Relaxed structures from a DFT study of the (22-41)[1-100] symmetric tilt grain boundary in hcp Ti

They can include metastable forms and reference structures, such as a clean host or a free molecule. Learned potentials proposed many of the starting structures, and made any amorphous part.

One form of the boundary (Ti72), relaxed in r2SCAN:
72
Lattice="5.0848 0 0 -2.5424 9.3921 0 0 0 26.2839" pbc="T T T"
Ti 1.012 8.814 0.103
Ti -0.863 6.63 0.324
Ti 0.903 4.3 0.45
Ti 4.447 1.964 0.62
Ti -1.431 9.016 1.789
Ti 1.904 2.204 1.906
Ti 3.508 4.389 1.881
Ti 1.732 6.767 1.869
Ti 4.447 2.176 3.297
Ti 0.951 4.382 3.339
Ti -0.818 6.763 3.355
Ti 1.105 8.993 3.456
Ti 1.897 1.925 4.572
Ti 3.442 4.272 4.755
Ti 1.677 6.596 4.907
Ti -1.55 8.781 5.144
Ti 4.33 1.666 5.904
Ti 0.879 3.989 6.158
Ti -0.835 6.325 6.423
Ti 0.899 8.577 6.685
Ti 1.729 1.445 7.314
Ti 3.412 3.748 7.591
Ti 1.706 6.073 7.862
Ti -1.685 8.362 8.154
Ti 4.244 1.229 8.759
Ti 0.856 3.524 9.04
Ti -0.86 5.835 9.32
Ti 0.836 8.132 9.599
Ti 1.682 0.997 10.207
Ti 3.376 3.285 10.496
Ti 1.669 5.612 10.767
Ti -1.734 7.915 11.043
Ti 4.175 0.786 11.677
Ti 0.838 3.027 11.94
Ti -0.879 5.362 12.199
Ti 0.738 7.696 12.446
Ti 1.53 0.578 13.245
Ti 3.405 2.762 13.466
Ti 1.64 5.092 13.592
Ti -1.905 7.428 13.762
Ti 3.974 0.376 14.931
Ti 0.81 2.625 15.011
Ti -0.965 5.003 15.023
Ti 0.638 7.188 15.048
Ti -1.905 7.216 16.439
Ti 3.36 2.629 16.497
Ti 1.591 5.01 16.481
Ti 1.437 0.399 16.598
Ti 0.645 7.467 17.714
Ti -0.899 5.12 17.897
Ti 0.866 2.796 18.049
Ti 4.093 0.611 18.286
Ti -1.788 7.726 19.046
Ti 1.663 5.404 19.3
Ti 3.378 3.067 19.565
Ti 1.643 0.815 19.827
Ti 0.814 7.948 20.456
Ti -0.87 5.644 20.733
Ti 0.837 3.319 21.004
Ti 4.228 1.03 21.296
Ti -1.701 8.163 21.901
Ti 1.686 5.868 22.182
Ti 3.402 3.557 22.462
Ti 1.706 1.26 22.741
Ti 0.861 8.395 23.349
Ti -0.834 6.107 23.638
Ti 0.873 3.78 23.909
Ti 4.276 1.477 24.185
Ti -1.633 8.606 24.819
Ti 1.704 6.365 25.082
Ti 3.422 4.03 25.341
Ti 1.804 1.696 25.588

One form of the boundary (Ti72), relaxed in r2SCAN:
72
Lattice="5.0848 0 0 -2.5424 9.3921 0 0 0 26.2834" pbc="T T T"
Ti -0.879 3.987 0.085
Ti 0.755 1.665 0.339
Ti 1.55 8.78 1.099
Ti -1.677 6.595 1.335
Ti 1.643 4.271 1.487
Ti 3.188 1.924 1.671
Ti -1.104 8.992 2.785
Ti 0.637 2.175 2.946
Ti -0.952 4.382 2.904
Ti 0.818 6.762 2.887
Ti 3.181 2.204 4.337
Ti 1.577 4.389 4.361
Ti -1.733 6.768 4.373
Ti 1.431 9.016 4.452
Ti 0.637 1.967 5.624
Ti -0.904 4.302 5.792
Ti 0.863 6.631 5.917
Ti -1.013 8.816 6.138
Ti 3.28 1.699 6.939
Ti 1.662 4.032 7.186
Ti -1.704 6.367 7.444
Ti 1.632 8.608 7.706
Ti 0.808 1.478 8.342
Ti -0.873 3.781 8.617
Ti 0.833 6.109 8.888
Ti -0.862 8.396 9.177
Ti 3.378 1.262 9.786
Ti 1.682 3.559 10.064
Ti 3.398 5.87 10.344
Ti 1.701 8.165 10.625
Ti 0.856 1.031 11.231
Ti -0.837 3.32 11.522
Ti 0.87 5.645 11.794
Ti -0.814 7.949 12.07
Ti 3.442 0.816 12.699
Ti 1.707 3.068 12.962
Ti 3.421 5.405 13.226
Ti 1.787 7.727 13.481
Ti 0.992 0.612 14.241
Ti 4.219 2.797 14.477
Ti 0.899 5.121 14.629
Ti -0.646 7.468 14.813
Ti 3.647 0.4 15.927
Ti 1.725 2.63 16.028
Ti 3.494 5.01 16.046
Ti 1.906 7.217 16.088
Ti 4.275 2.624 17.514
Ti 0.965 5.003 17.503
Ti -0.638 7.188 17.478
Ti 1.111 0.376 17.593
Ti 1.905 7.425 18.765
Ti 3.446 5.09 18.934
Ti 1.68 2.761 19.059
Ti 3.555 0.577 19.28
Ti -0.737 7.693 20.081
Ti 0.88 5.36 20.328
Ti 4.247 3.025 20.586
Ti 0.911 0.784 20.848
Ti 1.734 7.914 21.483
Ti 3.416 5.611 21.759
Ti 1.709 3.283 22.03
Ti 3.404 0.996 22.319
Ti -0.836 8.13 22.928
Ti 0.86 5.833 23.206
Ti -0.856 3.522 23.486
Ti 0.841 1.227 23.767
Ti 1.686 8.361 24.372
Ti 3.379 6.072 24.664
Ti 1.673 3.747 24.935
Ti 3.356 1.443 25.212
Ti -0.899 8.576 25.841
Ti 0.835 6.324 26.103

One form of the boundary (Ti74), relaxed in r2SCAN:
74
Lattice="5.0848 0 0 -2.5424 9.3921 0 0 0 26.9684" pbc="T T T"
Ti -0.903 4.46 0.013
Ti 1.072 6.874 0.232
Ti 0.582 1.99 0.392
Ti 2.392 0.001 1.358
Ti 1.53 4.554 1.546
Ti 3.324 2.566 1.773
Ti -1.391 6.747 1.828
Ti 2.301 9.138 2.214
Ti 1.011 2.058 3.072
Ti -0.59 4.43 3.31
Ti 1.191 6.755 3.34
Ti -0.632 8.895 3.974
Ti 3.608 1.719 4.339
Ti 1.99 4.194 4.514
Ti -1.42 6.457 4.961
Ti 2 8.699 5.378
Ti 1.114 1.692 5.815
Ti -0.647 3.906 6.083
Ti 1.093 6.178 6.351
Ti -0.572 8.509 6.804
Ti 3.662 1.374 7.207
Ti 1.976 3.701 7.565
Ti -1.428 6.006 7.849
Ti 1.938 8.239 8.24
Ti 1.132 1.186 8.678
Ti -0.606 3.449 8.972
Ti 1.081 5.71 9.299
Ti -0.594 8.044 9.707
Ti 3.693 0.923 10.079
Ti 1.986 3.197 10.553
Ti -1.466 5.546 10.735
Ti 1.914 7.765 11.104
Ti 1.15 0.706 11.578
Ti -0.584 3.023 11.804
Ti 1.013 5.304 12.215
Ti -0.598 7.594 12.628
Ti 3.899 0.755 12.947
Ti 3.446 4.932 13.497
Ti 1.471 2.518 13.716
Ti 1.961 7.402 13.876
Ti 2.693 -0.001 14.842
Ti 1.012 4.838 15.03
Ti 3.933 2.645 15.312
Ti -0.782 6.826 15.257
Ti 0.241 0.254 15.698
Ti 1.532 7.334 16.556
Ti 1.351 2.637 16.824
Ti 3.132 4.962 16.794
Ti 3.174 0.497 17.458
Ti -1.066 7.673 17.823
Ti 0.552 5.198 17.998
Ti 3.962 2.935 18.445
Ti 0.542 0.693 18.862
Ti 1.429 7.7 19.299
Ti 3.19 5.486 19.567
Ti 1.45 3.214 19.836
Ti 3.114 0.883 20.288
Ti -1.119 8.018 20.691
Ti 0.566 5.691 21.049
Ti 3.971 3.386 21.334
Ti 0.604 1.153 21.724
Ti 1.41 8.206 22.162
Ti 3.148 5.943 22.457
Ti 1.462 3.682 22.783
Ti 3.137 1.348 23.192
Ti -1.151 8.469 23.563
Ti 0.556 6.195 24.037
Ti 4.008 3.846 24.219
Ti 0.628 1.627 24.588
Ti 1.393 8.686 25.063
Ti 3.127 6.369 25.288
Ti 1.53 4.088 25.699
Ti 3.14 1.798 26.112
Ti -1.356 8.637 26.431

One form of the boundary (Ti68), relaxed in r2SCAN:
68
Lattice="5.0848 0 0 -2.5424 9.3921 0 0 0 24.8736" pbc="T T T"
Ti 0.824 5.761 0.058
Ti -0.844 3.375 0.378
Ti 0.885 1.099 0.715
Ti 1.657 8.293 1.073
Ti 3.387 6.017 1.41
Ti 1.718 3.631 1.73
Ti 3.39 1.388 2.288
Ti -0.822 8.473 2.534
Ti 0.919 6.16 2.884
Ti -0.843 3.916 3.159
Ti 0.884 1.58 3.642
Ti 1.664 8.78 4.012
Ti -1.689 6.503 4.33
Ti 1.848 3.94 4.598
Ti 3.716 1.83 5.456
Ti 0.858 6.706 5.596
Ti -0.866 9.129 5.588
Ti -0.648 4.392 5.782
Ti 1.152 2.137 7.113
Ti 1.897 4.715 7.113
Ti -1.475 6.829 7.113
Ti 1.75 9.063 7.113
Ti -0.648 4.392 8.443
Ti 0.858 6.706 8.629
Ti -0.866 9.129 8.637
Ti 3.716 1.83 8.769
Ti 1.848 3.94 9.627
Ti -1.689 6.503 9.895
Ti 1.664 8.78 10.213
Ti 0.884 1.58 10.583
Ti -0.843 3.916 11.066
Ti 0.919 6.16 11.341
Ti -0.822 8.473 11.691
Ti 3.39 1.388 11.937
Ti 1.718 3.631 12.495
Ti 3.387 6.017 12.815
Ti 1.657 8.293 13.152
Ti 0.885 1.099 13.51
Ti -0.844 3.375 13.847
Ti 0.824 5.761 14.167
Ti -0.848 8.004 14.725
Ti 3.364 0.919 14.971
Ti 1.623 3.232 15.321
Ti 3.385 5.476 15.596
Ti 1.659 7.812 16.079
Ti 0.879 0.612 16.449
Ti 4.231 2.889 16.767
Ti 0.694 5.452 17.035
Ti -1.173 7.562 17.893
Ti 3.409 0.263 18.025
Ti 1.684 2.686 18.032
Ti 3.191 5 18.219
Ti 0.793 0.329 19.549
Ti 4.017 2.563 19.549
Ti 0.645 4.678 19.549
Ti 1.39 7.255 19.549
Ti 3.191 5 20.88
Ti 3.409 0.263 21.074
Ti 1.684 2.686 21.066
Ti -1.173 7.562 21.206
Ti 0.694 5.452 22.064
Ti 4.231 2.889 22.332
Ti 0.879 0.612 22.65
Ti 1.659 7.812 23.019
Ti 3.385 5.476 23.503
Ti 1.623 3.232 23.778
Ti 3.364 0.919 24.128
Ti -0.848 8.004 24.374

The cleaved cell (Ti72, net moment 3.9 μB), relaxed in r2SCAN:
72
Lattice="5.0848 0 0 -2.5424 9.3921 0 0 0 39.2839" pbc="T T F"
Ti 0.913 5.705 6.966
Ti -1.05 7.898 7.289
Ti 3.6 0.8 7.618
Ti 1.494 2.971 7.909
Ti 3.37 5.286 8.219
Ti 1.708 7.649 8.642
Ti 0.834 0.517 9.027
Ti 4.25 2.825 9.343
Ti 0.873 5.097 9.635
Ti -0.867 7.358 10.009
Ti 3.379 0.297 10.399
Ti 1.684 2.608 10.737
Ti 3.401 4.886 11.126
Ti 1.677 7.175 11.493
Ti 0.86 0.064 11.841
Ti 4.226 2.351 12.202
Ti 0.845 4.638 12.563
Ti -0.849 6.941 12.937
Ti 0.856 9.23 13.311
Ti 1.69 2.13 13.66
Ti 3.397 4.417 14.02
Ti 1.691 6.7 14.386
Ti -1.699 8.998 14.753
Ti 4.239 1.903 15.115
Ti 0.85 4.189 15.478
Ti -0.847 6.479 15.841
Ti 0.849 8.767 16.2
Ti 1.698 1.665 16.559
Ti 3.387 3.957 16.923
Ti 1.698 6.249 17.286
Ti -1.694 8.539 17.652
Ti 4.239 1.437 18.011
Ti 0.848 3.727 18.372
Ti -0.845 6.015 18.735
Ti 0.847 8.307 19.098
Ti 1.698 1.206 19.46
Ti 3.39 3.495 19.824
Ti 1.699 5.786 20.186
Ti -1.694 8.077 20.549
Ti 4.24 0.974 20.912
Ti 0.849 3.264 21.273
Ti -0.845 5.554 21.632
Ti 0.848 7.843 21.998
Ti 1.701 0.743 22.361
Ti 3.39 3.035 22.725
Ti 1.697 5.325 23.084
Ti -1.692 7.613 23.443
Ti 4.238 0.512 23.805
Ti 0.849 2.797 24.169
Ti -0.841 5.095 24.531
Ti 0.854 7.392 24.898
Ti 1.691 0.284 25.264
Ti 3.398 2.57 25.624
Ti 1.69 4.862 25.973
Ti -1.69 7.151 26.347
Ti 4.244 0.063 26.721
Ti 0.862 2.349 27.082
Ti -0.857 4.637 27.443
Ti 0.869 6.918 27.791
Ti -0.856 9.206 28.158
Ti 3.404 2.092 28.547
Ti 1.709 4.403 28.885
Ti -1.672 6.734 29.275
Ti 1.673 8.995 29.649
Ti 0.838 1.875 29.941
Ti -0.831 4.183 30.257
Ti 0.837 6.444 30.642
Ti -0.824 8.807 31.065
Ti 3.594 1.729 31.375
Ti 1.488 3.9 31.666
Ti -1.489 6.194 31.995
Ti 1.633 8.387 32.318

The cleaved cell (Ti72, net moment 4.9 μB), relaxed in r2SCAN under constraints:
72
Lattice="5.0848 0 0 -2.5424 9.3921 0 0 0 39.2839" pbc="T T F"
Ti 4.207 2.299 6.93
Ti 1.077 4.484 7.237
Ti -1.031 6.779 7.55
Ti 1.079 8.974 7.827
Ti 1.752 1.894 8.192
Ti 3.401 4.244 8.597
Ti 1.725 6.509 8.954
Ti -1.676 8.825 9.255
Ti 4.243 1.692 9.612
Ti 0.882 3.954 9.967
Ti -0.825 6.293 10.333
Ti 0.879 8.612 10.642
Ti 1.699 1.485 11.116
Ti 3.425 3.761 11.446
Ti 1.697 6.044 11.763
Ti -1.689 8.37 12.092
Ti 4.23 1.246 12.586
Ti 0.865 3.514 12.914
Ti -0.86 5.835 13.212
Ti 0.836 8.132 13.49
Ti 1.682 0.997 14.099
Ti 3.376 3.285 14.388
Ti 1.669 5.612 14.659
Ti -1.734 7.915 14.935
Ti 4.175 0.786 15.569
Ti 0.838 3.027 15.832
Ti -0.879 5.362 16.091
Ti 0.738 7.696 16.338
Ti 1.53 0.578 17.137
Ti 3.405 2.762 17.358
Ti 1.64 5.092 17.483
Ti -1.905 7.428 17.654
Ti 3.974 0.376 18.823
Ti 0.81 2.625 18.903
Ti -0.965 5.003 18.915
Ti 0.638 7.188 18.94
Ti -1.905 7.216 20.331
Ti 3.36 2.629 20.389
Ti 1.591 5.01 20.373
Ti 1.437 0.399 20.49
Ti 0.645 7.467 21.606
Ti -0.899 5.12 21.789
Ti 0.866 2.796 21.941
Ti 4.093 0.611 22.177
Ti -1.788 7.726 22.938
Ti 1.663 5.404 23.192
Ti 3.378 3.067 23.456
Ti 1.643 0.815 23.719
Ti 0.814 7.948 24.348
Ti -0.87 5.644 24.624
Ti 0.837 3.319 24.896
Ti 4.228 1.03 25.188
Ti -1.701 8.163 25.793
Ti 1.686 5.868 26.074
Ti 3.411 3.547 26.373
Ti 1.692 1.28 26.701
Ti 0.857 8.402 27.191
Ti -0.842 6.078 27.521
Ti 0.884 3.794 27.839
Ti 4.245 1.517 28.17
Ti -1.66 8.644 28.641
Ti 1.72 6.326 28.952
Ti 3.427 3.987 29.318
Ti 1.704 1.724 29.673
Ti 0.869 8.858 30.03
Ti -0.814 6.542 30.331
Ti 0.862 4.277 30.687
Ti 4.298 1.927 31.094
Ti -1.461 9.006 31.457
Ti 1.514 6.811 31.735
Ti 3.623 4.518 32.048
Ti 1.669 2.331 32.354
